Relaxed structures: Fm-3m BaF2(110) on Pbcn MgTe2O5(001)

3 cells of BaF2(110) on 1 of MgTe2O5(001), with [1-1-2] along [100]; the film is strained by −0.7% and −4.3% in the plane and +2.4% along its normal. The learned potential PET-MAD placed the film on the substrate, for up to three pairs of terminations. DFT then relaxed up to 6 Å on each side of the interface, with the rest of the substrate held and the rest of the film rigid, and the same atoms of each slab alone.

The interface (27 Ba, 54 F, 14 Mg, 70 O and 28 Te atoms), relaxed in r2SCAN+rVV10:
193
Lattice="7.2171 0 0 0 10.5865 0 0 0 53.76" pbc="T T F"
Te 6.075 3.821 6.648
Te 4.749 9.116 6.646
O 4.499 4.698 6.99
O 6.326 9.992 6.988
O 5.9 2.233 7.64
O 4.917 7.529 7.639
O 0.078 4.672 7.865
O 3.526 9.963 7.865
Mg 0.074 0.663 8.185
Mg 3.531 5.957 8.185
O 1.459 2.101 8.396
O 2.141 7.391 8.4
O 2.524 4.588 9.23
O 1.083 9.883 9.232
Te 0.975 3.573 9.411
Te 2.631 8.864 9.413
Te 4.531 1.651 9.504
Te 6.293 6.943 9.504
O 6.136 0.743 9.84
O 4.688 6.036 9.842
O 4.928 3.147 10.574
O 5.9 8.439 10.576
O 3.588 0.653 10.963
Mg 3.588 4.689 10.993
O 0.022 5.948 10.961
Mg 0.018 9.984 10.993
O 2.184 3.142 11.384
O 1.425 8.435 11.385
O 1.075 0.698 12.168
O 2.534 5.991 12.168
Te 2.648 1.641 12.429
Te 0.96 6.934 12.429
Te 6.257 3.653 12.498
Te 4.569 8.946 12.498
O 4.683 4.596 12.758
O 6.142 9.889 12.758
O 5.841 2.166 13.553
O 4.985 7.459 13.553
Mg 0 0.598 13.948
O 0 4.642 13.948
Mg 3.609 5.891 13.948
O 3.609 9.936 13.948
O 1.376 2.166 14.343
O 2.232 7.459 14.343
O 2.534 4.596 15.138
O 1.075 9.889 15.138
Te 0.96 3.653 15.398
Te 2.648 8.946 15.398
Te 4.569 1.641 15.467
Te 6.257 6.934 15.467
O 6.142 0.698 15.728
O 4.683 5.991 15.728
O 4.985 3.128 16.523
O 5.841 8.421 16.523
O 3.609 0.651 16.918
Mg 3.609 4.695 16.918
O 0 5.944 16.918
Mg 0 9.989 16.918
O 2.232 3.128 17.313
O 1.376 8.421 17.313
O 1.075 0.698 18.107
O 2.534 5.991 18.107
Te 2.648 1.641 18.368
Te 6.257 3.653 18.437
Te 0.96 6.934 18.368
Te 4.569 8.946 18.437
O 4.683 4.596 18.698
O 6.142 9.889 18.698
O 5.841 2.166 19.492
O 4.985 7.459 19.492
Mg 0 0.598 19.887
O 0 4.642 19.887
Mg 3.609 5.891 19.887
O 3.609 9.936 19.887
O 1.376 2.166 20.282
O 2.232 7.459 20.282
O 2.534 4.596 21.077
O 1.075 9.889 21.077
Te 0.96 3.653 21.338
Te 2.648 8.946 21.338
Te 4.569 1.641 21.407
Te 6.257 6.934 21.407
O 6.167 0.737 21.697
O 4.655 6.037 21.684
O 4.971 3.201 22.324
O 5.884 8.444 22.429
Mg 3.613 4.721 22.853
O 0.005 5.951 22.867
Mg 0.003 10.002 22.893
O 3.691 0.706 23.006
O 2.308 3.138 23.285
O 1.368 8.448 23.276
O 2.542 6.069 24.035
O 1.071 0.806 24.108
Te 6.25 3.543 24.318
Te 0.918 6.946 24.317
Te 2.705 1.669 24.378
Te 4.619 8.818 24.483
O 4.748 4.624 24.602
O 6.16 9.845 24.707
O 5.804 2.159 25.462
O 0.232 4.626 25.51
Mg 3.623 5.92 25.728
O 4.968 7.466 25.73
O 3.509 9.921 25.701
Mg 7.173 0.683 25.805
O 2.193 7.41 26.388
O 1.101 2.209 26.822
O 2.731 4.535 26.912
O 1.026 9.954 26.958
Te 0.961 4.03 27.227
Te 2.607 9.024 27.215
F 3.896 6.91 29.213
Ba 6.263 7.881 29.195
Ba 4.048 4.273 29.349
F 1.52 8.638 29.291
Ba 1.418 0.845 29.39
F 3.838 1.708 29.428
F 1.566 3.439 29.439
F 6.385 5.284 29.37
F 6.284 10.43 29.386
Ba 5.076 0.759 31.492
F 2.811 5.165 31.505
F 0.238 7.01 31.465
Ba 2.726 7.789 31.487
F 5.157 8.681 31.456
F 2.606 10.43 31.512
F 0.319 1.715 31.558
F 5.12 3.418 31.571
Ba 0.315 4.373 31.574
F 3.869 6.935 33.747
Ba 6.316 7.849 33.739
F 1.56 8.704 33.745
Ba 1.496 0.765 33.76
F 3.94 1.654 33.761
F 1.469 3.422 33.77
Ba 3.923 4.293 33.774
F 6.369 5.219 33.777
F 6.26 10.468 33.75
Ba 5.115 0.771 35.991
F 0.345 1.662 35.991
F 5.075 3.412 35.99
Ba 0.304 4.3 35.991
F 2.751 5.191 35.991
F 0.264 6.941 35.99
Ba 2.709 7.829 35.991
F 5.157 8.72 35.991
F 2.67 10.47 35.99
Ba 1.506 0.771 38.22
F 3.954 1.662 38.219
F 1.467 3.412 38.219
Ba 3.912 4.3 38.22
F 6.36 5.191 38.219
F 3.872 6.941 38.219
Ba 6.318 7.829 38.22
F 1.548 8.72 38.219
F 6.278 10.47 38.219
Ba 5.115 0.771 40.449
F 0.345 1.662 40.448
F 5.075 3.412 40.448
Ba 0.304 4.3 40.449
F 2.751 5.191 40.448
F 0.264 6.941 40.448
Ba 2.709 7.829 40.449
F 5.157 8.72 40.448
F 2.67 10.47 40.448
Ba 1.506 0.77 42.67
F 3.964 1.658 42.696
F 1.461 3.413 42.696
Ba 3.912 4.299 42.67
F 6.37 5.186 42.696
F 3.867 6.942 42.696
Ba 6.318 7.828 42.67
F 1.558 8.715 42.696
F 6.273 10.471 42.696
F 0.358 1.649 44.914
F 5.066 3.421 44.913
F 2.764 5.178 44.914
F 0.255 6.95 44.913
F 5.169 8.707 44.914
F 2.66 10.479 44.913
Ba 5.115 0.769 44.976
Ba 0.303 4.298 44.976
Ba 2.709 7.827 44.976
Ba 1.508 0.769 47.034
Ba 3.914 4.298 47.034
Ba 6.319 7.827 47.034
F 3.895 1.72 47.11
F 1.534 3.346 47.108
F 6.301 5.249 47.11
F 3.939 6.875 47.108
F 1.489 8.778 47.11
F 6.345 10.404 47.108

The strained slab of Fm-3m BaF2(110) alone (27 Ba and 54 F atoms), relaxed in r2SCAN+rVV10:
81
Lattice="7.2171 0 0 0 10.5865 0 0 0 32" pbc="T T F"
F 3.906 1.711 7.11
F 1.545 3.337 7.112
F 6.311 5.24 7.11
F 3.951 6.866 7.112
F 1.5 8.769 7.11
F 6.356 10.395 7.112
Ba 1.52 0.76 7.185
Ba 3.925 4.289 7.185
Ba 6.331 7.818 7.185
Ba 5.126 0.761 9.244
Ba 0.315 4.29 9.244
Ba 2.721 7.818 9.244
F 0.369 1.64 9.305
F 5.078 3.412 9.306
F 2.775 5.169 9.305
F 0.266 6.941 9.306
F 5.181 8.698 9.305
F 2.672 10.47 9.306
Ba 1.517 0.761 11.549
F 3.975 1.649 11.524
F 1.472 3.405 11.524
Ba 3.923 4.29 11.549
F 6.381 5.178 11.524
F 3.877 6.934 11.524
Ba 6.329 7.819 11.549
F 1.569 8.707 11.524
F 6.283 10.463 11.524
Ba 5.126 0.762 13.771
F 0.357 1.653 13.771
F 5.087 3.403 13.771
Ba 0.315 4.291 13.771
F 2.763 5.182 13.771
F 0.275 6.932 13.771
Ba 2.721 7.82 13.771
F 5.168 8.71 13.771
F 2.681 10.46 13.771
Ba 1.518 0.762 16
F 3.965 1.653 16
F 1.478 3.403 15.999
Ba 3.924 4.291 16
F 6.371 5.182 16
F 3.884 6.932 15.999
Ba 6.329 7.82 16
F 1.56 8.71 16
F 6.29 10.46 15.999
Ba 5.126 0.762 18.229
F 0.357 1.653 18.229
F 5.087 3.403 18.228
Ba 0.315 4.291 18.229
F 2.763 5.182 18.229
F 0.275 6.932 18.228
Ba 2.721 7.82 18.229
F 5.168 8.71 18.229
F 2.681 10.46 18.228
Ba 1.518 0.761 20.45
F 3.975 1.649 20.477
F 1.473 3.404 20.476
Ba 3.924 4.29 20.45
F 6.381 5.178 20.477
F 3.878 6.933 20.476
Ba 6.329 7.819 20.45
F 1.57 8.706 20.477
F 6.284 10.462 20.476
F 0.369 1.64 22.695
F 5.078 3.413 22.693
F 2.775 5.169 22.695
F 0.266 6.941 22.693
F 5.181 8.698 22.695
F 2.672 10.47 22.693
Ba 5.126 0.76 22.756
Ba 0.315 4.289 22.756
Ba 2.721 7.818 22.756
Ba 1.52 0.76 24.815
Ba 3.925 4.289 24.815
Ba 6.331 7.818 24.815
F 3.906 1.711 24.89
F 1.545 3.337 24.889
F 6.312 5.24 24.89
F 3.951 6.866 24.889
F 1.501 8.769 24.89
F 6.356 10.395 24.889
